Relaxed structures: Fm-3m Al(111) on Cmc21 Si2N2O(010)

13 cells of Al(111) on 2 of Si2N2O(010), with [13-4] along [001]; the film is strained by +1.0% and −4.4% in the plane and +1.6% along its normal. The learned potential PET-MAD placed the film on the substrate, for up to three pairs of terminations. DFT then relaxed up to 6 Å on each side of the interface, with the rest of the substrate held and the rest of the film rigid, and the same atoms of each slab alone.

The interface (Al78N56O28Si56), relaxed in r2SCAN+rVV10:
218
Lattice="-9.6977 0 0 -4.8488 -8.8743 0 0 0 44.8" pbc="T T F"
N -11.4 -6.299 6.53
N -6.551 -6.299 6.53
O -9.278 -4.438 6.515
O -4.429 -4.438 6.515
N -6.549 -2.571 6.526
N -1.7 -2.571 6.526
Si -9.896 -5.891 6.887
Si -5.048 -5.891 6.887
Si -9.896 -2.983 6.886
Si -5.047 -2.983 6.886
O -7.172 0.001 7.423
O -2.323 0.001 7.423
Si -12.106 -7.269 7.694
Si -7.257 -7.269 7.694
Si -7.256 -1.605 7.692
Si -2.407 -1.605 7.692
N -8.926 -6.816 7.911
N -4.077 -6.816 7.911
N -8.926 -2.057 7.909
N -4.077 -2.057 7.909
N -11.377 -6.979 9.278
N -6.528 -6.979 9.278
N -6.528 -1.897 9.278
N -1.679 -1.897 9.278
Si -9.7 -7.303 9.406
Si -4.851 -7.303 9.406
Si -9.699 -1.571 9.403
Si -4.85 -1.571 9.403
O -9.392 0 9.648
O -4.543 0 9.648
O -11.881 -4.438 10.148
O -7.032 -4.438 10.148
Si -12.12 -6.017 10.491
Si -7.271 -6.017 10.491
Si -7.271 -2.859 10.492
Si -2.422 -2.859 10.492
N -8.947 -6.378 10.648
N -4.098 -6.378 10.648
N -8.947 -2.494 10.648
N -4.098 -2.494 10.648
N -11.373 -6.367 12.009
N -6.524 -6.367 12.009
N -6.524 -2.507 12.009
N -1.675 -2.507 12.009
Si -9.699 -6.005 12.156
Si -4.85 -6.005 12.156
Si -9.699 -2.869 12.156
Si -4.85 -2.869 12.156
O -9.443 -4.437 12.497
O -4.594 -4.437 12.497
O -7.019 0 12.901
O -2.17 0 12.901
Si -12.123 -7.306 13.241
Si -7.274 -7.306 13.241
Si -7.274 -1.568 13.241
Si -2.425 -1.568 13.241
N -8.948 -6.944 13.389
N -4.1 -6.944 13.389
N -8.948 -1.93 13.389
N -4.1 -1.93 13.389
N -11.373 -6.944 14.754
N -6.524 -6.944 14.754
N -6.524 -1.93 14.754
N -1.675 -1.93 14.754
Si -9.699 -7.306 14.901
Si -4.85 -7.306 14.901
Si -9.699 -1.568 14.901
Si -4.85 -1.568 14.901
O -9.443 0 15.242
O -4.594 0 15.242
O -11.867 -4.437 15.645
O -7.019 -4.437 15.645
Si -12.123 -6.005 15.986
Si -7.274 -6.005 15.986
Si -7.274 -2.869 15.986
Si -2.425 -2.869 15.986
N -8.948 -6.367 16.133
N -4.1 -6.367 16.133
N -8.949 -2.507 16.133
N -4.1 -2.507 16.133
N -11.373 -6.367 17.498
N -6.524 -6.367 17.498
N -6.524 -2.507 17.498
N -1.675 -2.507 17.498
Si -9.699 -6.005 17.646
Si -4.85 -6.005 17.646
Si -9.699 -2.869 17.646
Si -4.85 -2.869 17.646
O -9.443 -4.437 17.986
O -4.594 -4.437 17.986
O -7.019 0 18.39
O -2.17 0 18.39
Si -12.123 -7.306 18.73
Si -7.274 -7.306 18.73
Si -7.274 -1.568 18.73
Si -2.425 -1.568 18.73
N -8.948 -6.944 18.878
N -4.1 -6.944 18.878
N -8.948 -1.93 18.878
N -4.1 -1.93 18.878
N -6.507 -6.952 20.238
N -11.354 -6.938 20.242
N -6.542 -1.945 20.25
N -1.698 -1.913 20.254
Si -9.684 -7.304 20.405
Si -4.833 -7.316 20.388
Si -9.718 -1.561 20.372
Si -4.865 -1.571 20.39
O -9.438 -0.007 20.727
O -4.596 -0.005 20.732
O -11.878 -4.42 21.091
O -7.002 -4.465 21.174
Si -12.095 -5.984 21.466
Si -7.233 -6.043 21.499
Si -7.324 -2.898 21.465
Si -2.454 -2.869 21.478
N -8.917 -6.36 21.642
N -4.052 -6.409 21.617
N -8.992 -2.517 21.587
N -4.141 -2.542 21.614
N -6.458 -6.51 22.986
N -11.297 -6.256 22.984
N -6.598 -2.561 22.999
N -1.739 -2.51 23.02
Si -4.796 -6.138 23.149
Si -9.631 -5.879 23.146
Si -4.932 -2.979 23.088
Si -9.738 -2.748 23.127
O -4.662 -4.541 23.431
O -9.416 -4.3 23.492
O -2.661 -0.07 23.574
O -11.703 -8.823 23.652
Si -7.288 -1.452 24.136
Si -7.331 -7.435 24.167
Si -11.99 -7.284 24.176
Si -2.651 -1.586 24.191
N -8.989 -1.71 24.267
N -3.977 -7.008 24.358
N -4.267 -2.138 24.395
N -8.824 -6.632 24.454
Al -9.531 -1.162 25.966
Al -5.002 -2.391 26.082
Al -4.083 -7.192 26.205
Al -8.538 -5.901 26.158
Al -11.13 -6.631 26.528
Al -6.579 -7.881 26.568
Al -7.677 -3.196 26.644
Al -5.886 -5.13 26.7
Al -3.264 -4.501 26.75
Al -10.305 -3.931 26.74
Al -2.32 -1.775 26.681
Al -6.969 -0.491 26.659
Al -9.202 -8.659 26.797
Al -5.122 -8.391 28.92
Al -12.251 -7.69 28.902
Al -9.635 -7.019 28.936
Al -7.043 -6.351 28.923
Al -8.136 -1.564 28.9
Al -4.42 -5.67 29.006
Al -11.497 -4.978 29.023
Al -8.851 -4.318 29.012
Al -6.246 -3.607 28.978
Al -3.652 -2.895 28.952
Al -10.699 -2.227 28.992
Al -5.519 -0.902 29.016
Al -2.881 -0.19 29.012
Al -13.361 -8.866 31.314
Al -10.75 -8.184 31.314
Al -8.139 -7.501 31.314
Al -5.528 -6.818 31.314
Al -12.615 -6.136 31.314
Al -10.004 -5.453 31.314
Al -7.393 -4.77 31.314
Al -4.782 -4.088 31.314
Al -2.171 -3.405 31.314
Al -9.258 -2.722 31.314
Al -6.647 -2.04 31.314
Al -4.036 -1.357 31.314
Al -1.425 -0.674 31.314
Al -9.258 -8.639 33.648
Al -6.647 -7.956 33.648
Al -4.036 -7.273 33.648
Al -11.123 -6.591 33.648
Al -8.512 -5.908 33.648
Al -5.901 -5.225 33.648
Al -3.29 -4.543 33.648
Al -10.377 -3.86 33.648
Al -7.766 -3.178 33.648
Al -5.155 -2.495 33.648
Al -2.544 -1.812 33.648
Al -9.631 -1.13 33.648
Al -7.02 -0.447 33.648
Al -5.133 -8.438 35.978
Al -12.219 -7.755 35.978
Al -9.608 -7.072 35.978
Al -6.998 -6.39 35.978
Al -4.387 -5.707 35.978
Al -11.474 -5.024 35.978
Al -8.863 -4.342 35.978
Al -6.252 -3.659 35.978
Al -3.641 -2.976 35.978
Al -10.727 -2.294 35.978
Al -8.117 -1.611 35.978
Al -5.506 -0.929 35.978
Al -2.895 -0.246 35.978
Al -10.713 -8.236 38.325
Al -8.102 -7.554 38.325
Al -5.491 -6.871 38.325
Al -12.578 -6.188 38.325
Al -9.967 -5.506 38.325
Al -7.356 -4.823 38.325
Al -4.745 -4.14 38.325
Al -2.134 -3.458 38.325
Al -9.221 -2.775 38.325
Al -6.61 -2.092 38.325
Al -3.999 -1.41 38.325
Al -1.388 -0.727 38.325
Al -8.475 -0.045 38.325

The strained slab of Fm-3m Al(111) alone (Al78), relaxed in r2SCAN+rVV10:
78
Lattice="-9.6977 0 0 -4.8488 -8.8743 0 0 0 25.6" pbc="T T F"
Al -9.272 -8.569 6.96
Al -6.661 -7.886 6.959
Al -4.05 -7.203 6.957
Al -11.138 -6.522 6.96
Al -8.527 -5.838 6.961
Al -5.915 -5.156 6.959
Al -3.304 -4.474 6.959
Al -10.391 -3.79 6.96
Al -7.781 -3.108 6.959
Al -5.171 -2.426 6.961
Al -2.558 -1.743 6.96
Al -9.646 -1.062 6.957
Al -7.034 -0.378 6.959
Al -5.155 -8.377 9.305
Al -12.241 -7.694 9.307
Al -9.631 -7.011 9.306
Al -7.02 -6.329 9.305
Al -4.409 -5.646 9.305
Al -11.496 -4.963 9.305
Al -8.885 -4.281 9.304
Al -6.274 -3.598 9.304
Al -3.662 -2.916 9.305
Al -10.75 -2.232 9.305
Al -8.139 -1.55 9.305
Al -5.528 -0.868 9.305
Al -2.917 -0.185 9.306
Al -13.339 -8.856 11.633
Al -10.728 -8.174 11.633
Al -8.117 -7.491 11.633
Al -5.506 -6.808 11.633
Al -12.593 -6.126 11.633
Al -9.982 -5.443 11.633
Al -7.371 -4.761 11.633
Al -4.76 -4.078 11.633
Al -2.149 -3.395 11.633
Al -9.236 -2.713 11.633
Al -6.625 -2.03 11.633
Al -4.014 -1.347 11.633
Al -1.403 -0.665 11.633
Al -9.236 -8.629 13.966
Al -6.625 -7.946 13.966
Al -4.014 -7.263 13.966
Al -11.101 -6.581 13.966
Al -8.49 -5.898 13.966
Al -5.879 -5.216 13.966
Al -3.268 -4.533 13.966
Al -10.355 -3.85 13.966
Al -7.744 -3.168 13.966
Al -5.133 -2.485 13.966
Al -2.522 -1.802 13.966
Al -9.609 -1.12 13.966
Al -6.998 -0.437 13.966
Al -5.111 -8.428 16.296
Al -12.198 -7.745 16.296
Al -9.587 -7.062 16.296
Al -6.976 -6.38 16.296
Al -4.365 -5.697 16.296
Al -11.452 -5.014 16.296
Al -8.841 -4.332 16.296
Al -6.23 -3.649 16.296
Al -3.619 -2.967 16.296
Al -10.706 -2.284 16.296
Al -8.095 -1.601 16.296
Al -5.484 -0.919 16.296
Al -2.873 -0.236 16.296
Al -10.691 -8.226 18.643
Al -8.08 -7.544 18.643
Al -5.469 -6.861 18.643
Al -12.556 -6.178 18.643
Al -9.945 -5.496 18.643
Al -7.334 -4.813 18.643
Al -4.723 -4.131 18.643
Al -2.112 -3.448 18.643
Al -9.199 -2.765 18.643
Al -6.588 -2.083 18.643
Al -3.977 -1.4 18.643
Al -1.366 -0.717 18.643
Al -8.453 -0.035 18.643

The interface (Al78N56O28Si56), relaxed in r2SCAN+rVV10:
218
Lattice="-9.6977 0 0 -4.8488 -8.8743 0 0 0 46.08" pbc="T T F"
O -11.606 -8.872 6.723
O -6.757 -8.872 6.723
N -8.96 -7.148 7.266
N -4.111 -7.148 7.266
N -8.959 -1.725 7.267
N -4.11 -1.725 7.267
Si -12.264 -7.533 7.396
Si -7.415 -7.533 7.396
Si -7.413 -1.339 7.393
Si -2.564 -1.339 7.393
N -11.347 -6.918 8.64
N -6.498 -6.918 8.64
N -6.497 -1.954 8.638
N -1.649 -1.954 8.638
Si -9.667 -7.328 8.774
Si -4.818 -7.328 8.774
Si -9.666 -1.543 8.774
Si -4.817 -1.543 8.774
O -14.429 -8.873 9.334
O -9.58 -8.873 9.334
O -11.83 -4.436 9.527
O -6.981 -4.436 9.527
Si -12.13 -5.982 9.88
Si -7.281 -5.982 9.88
Si -7.281 -2.89 9.88
Si -2.433 -2.89 9.88
N -8.947 -6.341 10.008
N -4.098 -6.341 10.008
N -8.948 -2.53 10.008
N -4.099 -2.53 10.008
N -11.372 -6.362 11.378
N -6.524 -6.362 11.378
N -6.523 -2.512 11.377
N -1.674 -2.512 11.377
Si -9.698 -6.002 11.522
Si -4.849 -6.002 11.522
Si -9.698 -2.872 11.523
Si -4.849 -2.872 11.523
O -9.451 -4.437 11.879
O -4.603 -4.437 11.879
O -7.019 0 12.263
O -2.17 0 12.263
Si -12.123 -7.306 12.604
Si -7.274 -7.306 12.604
Si -7.274 -1.568 12.604
Si -2.425 -1.568 12.604
N -8.948 -6.944 12.751
N -4.1 -6.944 12.751
N -8.948 -1.93 12.751
N -4.1 -1.93 12.751
N -11.373 -6.944 14.116
N -6.524 -6.944 14.116
N -6.524 -1.93 14.116
N -1.675 -1.93 14.116
Si -9.699 -7.306 14.263
Si -4.85 -7.306 14.263
Si -9.699 -1.568 14.263
Si -4.85 -1.568 14.263
O -9.443 0 14.604
O -4.594 0 14.604
O -11.867 -4.437 15.008
O -7.019 -4.437 15.008
Si -12.123 -6.005 15.348
Si -7.274 -6.005 15.348
Si -7.274 -2.869 15.348
Si -2.425 -2.869 15.348
N -8.948 -6.367 15.496
N -4.1 -6.367 15.496
N -8.949 -2.507 15.496
N -4.1 -2.507 15.496
N -11.373 -6.367 16.861
N -6.524 -6.367 16.861
N -6.524 -2.507 16.861
N -1.675 -2.507 16.861
Si -9.699 -6.005 17.008
Si -4.85 -6.005 17.008
Si -9.699 -2.869 17.008
Si -4.85 -2.869 17.008
O -9.443 -4.437 17.349
O -4.594 -4.437 17.349
O -7.019 0 17.752
O -2.17 0 17.752
Si -12.123 -7.306 18.093
Si -7.274 -7.306 18.093
Si -7.274 -1.568 18.093
Si -2.425 -1.568 18.093
N -8.948 -6.944 18.24
N -4.1 -6.944 18.24
N -8.948 -1.93 18.24
N -4.1 -1.93 18.24
N -11.373 -6.944 19.605
N -6.524 -6.944 19.605
N -6.524 -1.93 19.605
N -1.675 -1.93 19.605
Si -9.699 -7.306 19.753
Si -4.85 -7.306 19.753
Si -9.699 -1.568 19.753
Si -4.85 -1.568 19.753
O -9.441 0 20.093
O -4.594 0 20.094
O -11.874 -4.44 20.459
O -7.022 -4.428 20.465
Si -12.126 -6 20.832
Si -7.276 -5.989 20.82
Si -7.277 -2.868 20.836
Si -2.425 -2.881 20.83
N -8.95 -6.36 20.981
N -4.102 -6.362 20.984
N -8.952 -2.511 20.987
N -4.099 -2.507 20.987
N -6.53 -6.336 22.334
N -11.38 -6.335 22.354
N -1.679 -2.556 22.354
N -6.531 -2.521 22.356
Si -9.707 -6 22.489
Si -4.857 -5.991 22.491
Si -9.7 -2.886 22.498
Si -4.859 -2.87 22.493
O -4.591 -4.43 22.843
O -9.417 -4.446 22.853
O -2.32 -0.017 22.924
O -11.994 -8.863 23.039
Si -7.296 -7.369 23.476
Si -2.437 -1.53 23.513
Si -12.132 -7.325 23.553
Si -7.285 -1.526 23.55
N -8.963 -6.963 23.713
N -4.1 -6.913 23.732
N -8.949 -1.949 23.733
N -4.105 -1.935 23.733
N -6.54 -7.192 24.979
N -1.68 -1.676 25.028
N -11.367 -7.116 25.069
N -6.529 -1.728 25.066
Si -4.861 -7.268 25.235
Si -9.692 -1.592 25.244
Si -9.685 -7.245 25.252
Si -4.843 -1.651 25.258
O -14.05 -8.865 25.624
O -4.446 -0.006 25.735
Al -7.231 -6.714 26.598
Al -2.238 -2.01 26.749
Al -11.928 -6.867 26.817
Al -7.041 -1.982 26.823
Al -4.668 -5.884 27.396
Al -9.443 -3.002 27.432
Al -4.601 -2.95 27.517
Al -9.526 -5.921 27.629
Al -8.584 0.001 27.63
Al -4.062 -0.047 27.616
Al -11.96 -4.414 27.787
Al -7.104 -4.42 27.768
Al -6.317 -8.647 28.077
Al -7.886 -2.039 29.732
Al -5.283 -1.354 29.751
Al -11.935 -8.184 30.031
Al -9.333 -7.497 29.965
Al -6.714 -6.781 30.041
Al -4.09 -6.122 30.027
Al -10.479 -2.704 29.999
Al -11.181 -5.465 30.124
Al -8.6 -4.757 30.059
Al -5.977 -4.057 30.142
Al -3.383 -3.367 30.08
Al -14.52 -8.866 30.188
Al -2.662 -0.69 30.199
Al -10.465 -8.65 32.415
Al -7.854 -7.968 32.415
Al -5.243 -7.285 32.415
Al -12.33 -6.602 32.415
Al -9.719 -5.92 32.415
Al -7.108 -5.237 32.415
Al -4.497 -4.554 32.415
Al -11.584 -3.872 32.415
Al -8.973 -3.189 32.415
Al -6.362 -2.507 32.415
Al -3.751 -1.824 32.415
Al -1.14 -1.141 32.415
Al -8.227 -0.459 32.415
Al -6.362 -8.423 34.749
Al -13.449 -7.74 34.749
Al -10.838 -7.058 34.749
Al -8.227 -6.375 34.749
Al -5.616 -5.692 34.749
Al -3.005 -5.01 34.749
Al -10.092 -4.327 34.749
Al -7.481 -3.644 34.749
Al -4.87 -2.962 34.749
Al -2.259 -2.279 34.749
Al -9.346 -1.596 34.749
Al -6.735 -0.914 34.749
Al -4.124 -0.231 34.749
Al -11.934 -8.222 37.079
Al -9.323 -7.539 37.079
Al -6.713 -6.856 37.079
Al -4.102 -6.174 37.079
Al -11.188 -5.491 37.079
Al -8.578 -4.809 37.079
Al -5.967 -4.126 37.079
Al -3.356 -3.443 37.079
Al -10.442 -2.761 37.079
Al -7.832 -2.078 37.079
Al -5.221 -1.395 37.079
Al -2.61 -0.713 37.079
Al -9.697 -0.03 37.079
Al -10.428 -8.703 39.426
Al -7.817 -8.02 39.426
Al -5.206 -7.338 39.426
Al -12.293 -6.655 39.426
Al -9.682 -5.973 39.426
Al -7.071 -5.29 39.426
Al -4.46 -4.607 39.426
Al -11.547 -3.925 39.426
Al -8.936 -3.242 39.426
Al -6.325 -2.559 39.426
Al -3.714 -1.877 39.426
Al -1.103 -1.194 39.426
Al -8.19 -0.511 39.426
